Relaxed surfaces of Si3N4 (Fd-3m)

Miller indices refer to the conventional cell with roughly a = 7.7 Å. A slab's termination, or an adsorbate's site, needn't be the most stable one. Unless it was free, the lattice is the bulk crystal's, which may come from another functional.

A (100) slab (48 N and 36 Si atoms), relaxed in r2SCAN+rVV10:
84
Lattice="7.7228 0 0 0 7.7228 0 0 0 25.3042" pbc="T T F"
Si 6.757 0.965 6.706
N 2.012 0.09 7.754
N 3.78 1.841 7.754
N 1.617 3.549 7.778
N 5.882 3.943 7.755
N 7.633 5.711 7.755
N 4.175 6.105 7.778
N 0.003 1.934 7.903
N 5.79 7.719 7.903
Si 3.78 0.097 7.968
Si 2.012 1.834 7.968
Si 7.625 3.943 7.969
Si 5.89 5.71 7.969
Si 4.82 2.902 8.668
Si 0.972 6.751 8.668
Si 1.915 3.847 9.71
N 3.786 3.936 9.712
N 2.007 5.718 9.712
Si 3.877 5.806 9.71
Si 5.808 0.014 9.784
N 7.677 0.048 9.809
N 5.838 1.883 9.809
Si 7.707 1.917 9.784
N 1.866 1.974 9.764
N 0.042 3.797 9.766
N 5.75 5.856 9.766
N 3.927 7.679 9.764
Si 2.896 0.965 10.768
Si 6.757 4.827 10.772
N 5.855 0.063 11.646
N 7.66 1.868 11.646
N 1.995 3.926 11.612
N 3.798 5.728 11.612
Si 5.776 1.938 11.681
N 5.716 3.803 11.747
Si 3.853 3.861 11.665
Si 1.939 5.793 11.665
N 0.076 5.851 11.747
Si 0.016 7.716 11.681
N 3.912 1.999 11.751
N 1.88 7.654 11.751
Si 0.973 2.896 12.652
Si 4.819 6.757 12.652
Si 1.939 0 13.64
Si 3.853 1.931 13.64
N 5.716 1.989 13.557
N 3.912 3.793 13.553
Si 5.776 3.854 13.624
Si 0.016 5.799 13.624
N 1.88 5.86 13.553
N 0.076 7.664 13.557
N 3.798 0.064 13.692
N 1.995 1.867 13.692
N 7.66 3.924 13.658
N 5.855 5.729 13.658
Si 6.757 0.965 14.532
Si 2.896 4.827 14.537
N 0.042 1.995 15.538
N 1.866 3.818 15.54
N 5.838 3.909 15.496
Si 7.707 3.875 15.52
N 7.677 5.744 15.496
N 3.927 5.835 15.54
Si 5.808 5.778 15.52
N 5.75 7.659 15.538
N 2.007 0.074 15.592
Si 1.915 1.945 15.594
N 3.786 1.856 15.592
Si 3.877 7.709 15.594
Si 4.82 2.89 16.636
Si 0.972 6.764 16.636
Si 5.89 0.082 17.335
Si 7.625 1.849 17.335
Si 2.012 3.958 17.336
Si 3.78 5.695 17.336
N 0.003 3.858 17.401
N 5.79 5.796 17.401
N 7.633 0.081 17.55
N 5.882 1.849 17.55
N 1.617 2.243 17.526
N 4.175 7.41 17.526
N 3.78 3.952 17.55
N 2.012 5.702 17.55
Si 6.757 4.827 18.598

A (310) slab (72 N and 54 Si atoms), relaxed in r2SCAN+rVV10:
126
Lattice="7.7228 0 0 0 12.2109 0 0 0 24.7821" pbc="T T F"
N 5.687 8.122 6.651
N 5.692 2.664 6.798
Si 7.119 8.614 7.239
N 4.143 5.169 7.293
N 7.519 10.272 7.272
N 4.087 10.571 7.522
Si 6.54 1.57 7.615
Si 5.781 4.22 7.56
N 7.576 4.419 7.605
Si 4.806 6.911 7.583
Si 5.795 10.621 7.614
N 1.992 0.091 8.048
N 5.788 0.079 8.045
N 1.793 6.266 8.113
Si 3.772 12.208 8.21
Si 0.082 5.982 8.319
N 6.05 6.105 8.36
Si 2.943 5.02 8.557
N 0.091 7.919 8.646
Si 0.973 11.001 8.562
N 3.753 1.712 8.683
N 0.119 1.904 8.745
N 3.777 7.922 8.72
Si 2.004 1.735 8.8
Si 1.944 7.823 8.85
N 1.95 3.596 9.223
Si 0.062 3.685 9.225
N 2.003 9.654 9.199
Si 3.876 9.742 9.158
N 5.786 3.725 9.343
N 5.763 9.822 9.281
Si 4.765 2.429 9.91
N 3.944 11.525 9.885
N 7.666 11.617 9.942
N 7.712 5.438 10.021
Si 5.819 5.458 10.007
Si 6.756 8.549 10.013
Si 5.796 11.604 9.983
N 3.926 5.559 10.051
Si 0.006 1.228 10.523
N 1.865 1.285 10.546
N 5.856 1.14 10.558
Si 3.893 7.32 10.582
N 1.986 7.411 10.591
N 5.756 7.279 10.656
N 0.087 3.014 11.059
Si 1.949 3.078 11.141
N 3.807 9.113 11.063
N 3.796 3.089 11.239
N 0.096 9.192 11.247
Si 1.968 9.165 11.169
Si 2.917 12.202 11.154
Si 0.987 6.094 11.254
Si 0.029 10.986 11.736
N 5.869 11.039 11.726
N 2.006 4.807 11.833
Si 3.864 4.884 11.784
N 5.747 4.961 11.789
N 1.895 10.902 11.777
N 7.676 0.552 12.263
N 3.935 6.691 12.347
N 3.935 0.635 12.435
Si 5.805 0.612 12.359
Si 6.794 3.663 12.391
Si 5.805 6.715 12.423
Si 4.817 9.769 12.391
N 7.676 6.774 12.519
N 2.006 2.52 12.949
Si 3.864 2.443 12.998
N 5.747 2.365 12.993
Si 0.029 8.551 13.046
N 1.895 8.635 13.005
N 5.869 8.499 13.056
Si 0.987 1.232 13.528
N 3.796 4.238 13.543
N 0.096 10.345 13.535
Si 1.949 4.249 13.641
Si 2.917 7.335 13.628
Si 1.968 10.373 13.613
N 0.087 4.313 13.723
N 3.807 10.424 13.719
N 5.756 0.048 14.126
Si 3.893 0.006 14.2
N 1.865 6.042 14.236
N 5.856 6.187 14.224
N 1.986 12.126 14.191
Si 0.006 6.099 14.259
N 3.926 1.767 14.731
Si 5.819 1.869 14.775
N 7.712 1.889 14.761
Si 5.796 7.933 14.799
N 7.666 7.92 14.84
Si 6.756 10.988 14.769
Si 4.765 4.898 14.872
N 3.944 8.013 14.897
N 5.786 3.602 15.439
N 5.763 9.715 15.502
Si 0.062 3.642 15.557
N 1.95 3.731 15.559
Si 3.876 9.796 15.624
N 2.003 9.883 15.583
Si 1.944 11.715 15.932
N 0.119 5.423 16.037
Si 2.004 5.592 15.982
N 3.753 5.615 16.099
N 0.091 11.618 16.136
N 3.777 11.615 16.062
Si 2.943 2.307 16.225
Si 0.973 8.536 16.22
N 6.05 1.221 16.422
Si 0.082 1.344 16.463
Si 3.772 7.329 16.573
N 1.793 1.06 16.669
N 1.992 7.235 16.734
N 5.788 7.247 16.737
Si 4.806 0.416 17.199
N 7.576 2.907 17.177
Si 5.781 3.107 17.222
Si 6.54 5.756 17.167
Si 5.795 8.916 17.168
N 4.087 8.967 17.26
N 4.143 2.158 17.489
N 7.519 9.265 17.51
Si 7.119 10.923 17.543
N 5.692 4.663 17.984
N 5.687 11.415 18.131

A (100) slab (80 N and 60 Si atoms), relaxed in r2SCAN+rVV10 with the first 54 atoms held:
140
Lattice="7.7228 0 0 0 7.7228 0 0 0 33.0271" pbc="T T F"
Si 1.931 0 13.617
Si 3.861 1.931 13.617
N 5.735 1.988 13.56
N 3.919 3.804 13.56
Si 5.792 3.861 13.617
Si 0 5.792 13.617
N 1.874 5.849 13.56
N 0.057 7.666 13.56
N 3.804 0.057 13.675
N 1.988 1.874 13.675
N 7.666 3.919 13.675
N 5.849 5.735 13.675
Si 6.757 0.965 14.583
Si 2.896 4.827 14.583
Si 3.861 0 15.548
N 1.988 0.057 15.491
Si 1.931 1.931 15.548
N 3.804 1.874 15.491
Si 0 3.861 15.548
N 5.849 3.919 15.491
N 7.666 5.735 15.491
Si 5.792 5.792 15.548
N 0.057 1.988 15.605
N 1.874 3.804 15.605
N 3.919 5.849 15.605
N 5.735 7.666 15.605
Si 4.827 2.896 16.514
Si 0.965 6.757 16.514
N 1.874 1.988 17.422
N 0.057 3.804 17.422
N 5.735 5.849 17.422
N 3.919 7.666 17.422
Si 5.792 0 17.479
N 7.666 0.057 17.536
Si 0 1.931 17.479
N 5.849 1.874 17.536
Si 1.931 3.861 17.479
N 3.804 3.919 17.536
N 1.988 5.735 17.536
Si 3.861 5.792 17.479
Si 2.896 0.965 18.444
Si 6.757 4.827 18.444
Si 0 0 19.41
N 5.849 0.057 19.352
Si 5.792 1.931 19.41
N 7.666 1.874 19.352
N 1.988 3.919 19.352
Si 3.861 3.861 19.41
N 3.804 5.735 19.352
Si 1.931 5.792 19.41
N 3.919 1.988 19.467
N 5.735 3.804 19.467
N 0.057 5.849 19.467
N 1.874 7.666 19.467
Si 6.757 0.965 6.704
N 2.012 0.09 7.754
N 3.78 1.841 7.754
N 1.618 3.549 7.777
N 5.882 3.943 7.754
N 7.633 5.71 7.754
N 4.174 6.105 7.777
N 0.002 1.934 7.903
N 5.79 7.72 7.903
Si 3.779 0.097 7.967
Si 2.013 1.834 7.967
Si 7.626 3.943 7.967
Si 5.889 5.711 7.967
Si 4.82 2.903 8.668
Si 0.972 6.751 8.668
Si 1.917 3.848 9.709
N 3.786 3.936 9.712
N 2.006 5.717 9.712
Si 3.876 5.806 9.709
Si 5.807 0.015 9.782
N 7.676 0.047 9.809
N 5.839 1.884 9.809
Si 7.708 1.916 9.782
N 1.867 1.974 9.763
N 0.043 3.797 9.763
N 5.749 5.856 9.763
N 3.926 7.68 9.763
Si 2.896 0.965 10.766
Si 6.757 4.827 10.766
N 5.854 0.062 11.64
N 7.661 1.869 11.64
N 1.994 3.925 11.609
N 3.798 5.729 11.609
Si 5.786 1.937 11.684
N 3.917 2.002 11.75
N 5.72 3.806 11.749
Si 3.854 3.869 11.672
N 0.072 5.848 11.749
Si 1.938 5.785 11.672
Si 0.006 7.717 11.684
N 1.875 7.651 11.75
Si 0.969 2.9 12.648
Si 4.823 6.754 12.648
Si 0.969 2.892 20.379
Si 4.823 6.761 20.379
N 5.72 1.986 21.278
N 3.917 3.79 21.277
Si 5.786 3.855 21.343
Si 0.006 5.798 21.343
N 1.875 5.863 21.277
N 0.072 7.667 21.278
Si 1.938 0.007 21.355
N 3.798 0.064 21.418
N 1.994 1.867 21.418
Si 3.854 1.923 21.355
N 7.661 3.923 21.387
N 5.854 5.731 21.387
Si 6.757 0.965 22.261
Si 2.896 4.827 22.261
N 5.839 3.908 23.218
Si 7.708 3.876 23.245
N 7.676 5.745 23.218
Si 5.807 5.777 23.245
N 2.006 0.075 23.315
Si 1.917 1.944 23.318
N 3.786 1.856 23.315
N 0.043 1.995 23.264
N 1.867 3.818 23.264
N 3.926 5.835 23.264
Si 3.876 7.709 23.318
N 5.749 7.659 23.264
Si 4.82 2.89 24.359
Si 0.972 6.764 24.359
Si 5.889 0.081 25.06
Si 7.626 1.849 25.06
N 0.002 3.858 25.125
Si 2.013 3.958 25.06
Si 3.779 5.695 25.06
N 5.79 5.795 25.125
N 7.633 0.082 25.273
N 5.882 1.849 25.273
N 1.618 2.243 25.25
N 3.78 3.952 25.273
N 2.012 5.702 25.273
N 4.174 7.41 25.25
Si 6.757 4.827 26.323

A (310) slab (112 N and 84 Si atoms), relaxed in r2SCAN+rVV10 with the first 74 atoms held:
196
Lattice="7.7228 0 0 0 12.2109 0 0 0 30.8875" pbc="T T F"
Si 5.792 0.611 12.391
Si 6.757 3.663 12.391
Si 5.792 6.716 12.391
Si 4.827 9.769 12.391
N 3.919 0.647 12.463
N 7.666 6.752 12.463
Si 3.861 2.442 13.002
N 5.735 2.37 13.038
N 1.988 2.514 12.965
Si 0 8.548 13.002
N 5.849 8.475 13.038
N 1.874 8.62 12.965
N 3.804 4.238 13.54
N 0.057 10.343 13.54
Si 0.965 1.221 13.612
Si 1.931 4.274 13.612
Si 2.896 7.327 13.612
Si 1.931 10.379 13.612
N 0.057 4.31 13.684
N 3.804 10.415 13.684
Si 3.861 0 14.223
N 5.735 0.072 14.187
Si 0 6.105 14.223
N 5.849 6.178 14.187
N 1.874 6.033 14.259
N 1.988 12.139 14.259
N 3.919 1.795 14.761
Si 5.792 1.832 14.833
Si 4.827 4.884 14.833
Si 5.792 7.937 14.833
N 7.666 7.901 14.761
Si 6.757 10.99 14.833
N 7.666 1.868 14.906
N 3.919 7.973 14.906
Si 0 3.663 15.444
N 1.874 3.736 15.408
N 1.988 9.841 15.408
Si 3.861 9.769 15.444
N 5.849 3.591 15.48
N 5.735 9.696 15.48
N 0.057 5.459 15.982
N 3.804 11.564 15.982
Si 2.896 2.442 16.054
Si 1.931 5.495 16.054
N 3.804 5.531 16.127
Si 0.965 8.548 16.054
N 0.057 11.636 16.127
Si 1.931 11.6 16.054
N 5.849 1.293 16.629
N 5.735 7.399 16.629
N 1.874 1.149 16.701
Si 0 1.221 16.665
N 1.988 7.254 16.701
Si 3.861 7.327 16.665
N 7.666 3.017 17.203
N 3.919 9.122 17.203
Si 4.827 0 17.275
N 3.919 3.089 17.348
Si 5.792 3.053 17.275
Si 6.757 6.105 17.275
Si 5.792 9.158 17.275
N 7.666 9.194 17.348
N 1.988 4.957 17.85
N 1.874 11.062 17.85
N 5.735 4.812 17.922
Si 3.861 4.884 17.886
N 5.849 10.917 17.922
Si 0 10.99 17.886
N 0.057 0.574 18.424
N 3.804 6.68 18.424
Si 1.931 0.611 18.496
Si 0.965 3.663 18.496
Si 1.931 6.716 18.496
Si 2.896 9.769 18.496
N 5.672 8.129 6.644
N 5.678 2.651 6.793
Si 7.104 8.623 7.23
N 4.128 5.164 7.28
N 7.501 10.283 7.282
Si 5.767 4.212 7.547
N 4.072 10.579 7.535
Si 6.527 1.569 7.626
N 7.564 4.407 7.591
Si 4.792 6.912 7.569
Si 5.779 10.629 7.63
N 1.975 0.094 8.061
N 5.775 0.084 8.073
N 1.78 6.266 8.094
Si 3.754 0 8.226
Si 0.07 5.974 8.296
N 6.038 6.098 8.337
Si 2.928 5.016 8.543
N 0.077 7.92 8.632
Si 0.956 11.007 8.578
N 3.737 1.713 8.692
N 3.763 7.925 8.706
Si 1.987 1.737 8.809
N 0.102 1.902 8.757
Si 1.931 7.824 8.835
N 1.935 3.592 9.222
Si 0.049 3.682 9.219
N 1.987 9.659 9.205
Si 3.862 9.745 9.171
N 5.769 3.72 9.333
N 5.749 9.832 9.29
Si 4.751 2.428 9.915
N 3.929 11.534 9.905
N 7.701 5.427 9.997
Si 5.804 5.454 9.986
N 3.911 5.555 10.033
Si 6.743 8.551 10
Si 5.782 11.617 9.997
N 7.651 11.628 9.967
Si 7.713 1.235 10.548
N 5.84 1.148 10.585
N 1.848 1.287 10.558
Si 3.876 7.32 10.567
N 5.741 7.274 10.63
N 1.973 7.408 10.568
N 0.066 3.016 11.066
N 3.8 9.115 11.053
Si 1.929 3.065 11.155
N 3.782 3.083 11.247
Si 0.98 6.088 11.221
N 0.077 9.2 11.234
Si 1.957 9.161 11.168
Si 2.899 12.208 11.174
N 5.856 11.054 11.746
N 1.999 4.804 11.825
Si 3.856 4.884 11.768
N 5.726 4.956 11.765
N 1.875 10.91 11.791
Si 0.011 10.994 11.761
N 7.661 0.566 12.31
N 3.917 6.686 12.328
N 3.799 0.655 18.577
N 0.056 6.746 18.56
N 1.995 2.378 19.141
Si 3.872 2.438 19.126
N 5.737 2.522 19.097
N 1.864 8.476 19.122
Si 7.718 8.548 19.12
N 5.86 8.628 19.063
N 7.644 10.349 19.64
Si 6.761 1.224 19.714
N 3.938 4.232 19.653
Si 5.818 4.271 19.719
Si 4.842 7.344 19.667
Si 5.79 10.367 19.733
N 7.662 4.316 19.834
N 3.927 10.416 19.821
N 1.979 0.073 20.302
N 5.835 6.024 20.319
Si 0.015 6.112 20.321
N 1.88 6.158 20.258
N 5.71 12.145 20.33
Si 3.851 12.197 20.34
Si 1.921 1.815 20.891
N 3.789 1.804 20.921
Si 2.882 4.881 20.887
N 0.049 7.877 20.854
Si 1.943 7.978 20.902
N 3.84 8.004 20.89
N 0.067 1.898 20.983
Si 0.89 11.004 20.972
N 1.888 3.6 21.597
N 1.908 9.712 21.555
Si 0 3.687 21.717
N 5.849 3.773 21.683
Si 3.91 9.75 21.668
N 5.796 9.84 21.666
Si 5.792 5.608 22.053
N 3.964 11.53 22.131
Si 5.848 11.695 22.078
N 7.625 5.507 22.181
N 7.598 11.719 22.195
Si 4.818 2.424 22.309
N 3.939 5.512 22.255
Si 6.789 8.416 22.345
N 2.177 7.334 22.551
Si 3.932 7.457 22.592
Si 7.616 1.221 22.661
N 1.913 1.137 22.815
N 5.836 1.127 22.826
N 5.641 7.166 22.794
Si 1.918 2.803 23.257
Si 0.93 6.52 23.319
N 3.702 9.025 23.296
Si 1.905 9.22 23.341
Si 2.665 11.863 23.262
N 0.211 2.852 23.353
N 3.639 3.149 23.606
N 0.267 8.268 23.608
Si 3.243 4.809 23.658
N 1.816 10.781 24.094
N 1.811 5.303 24.244
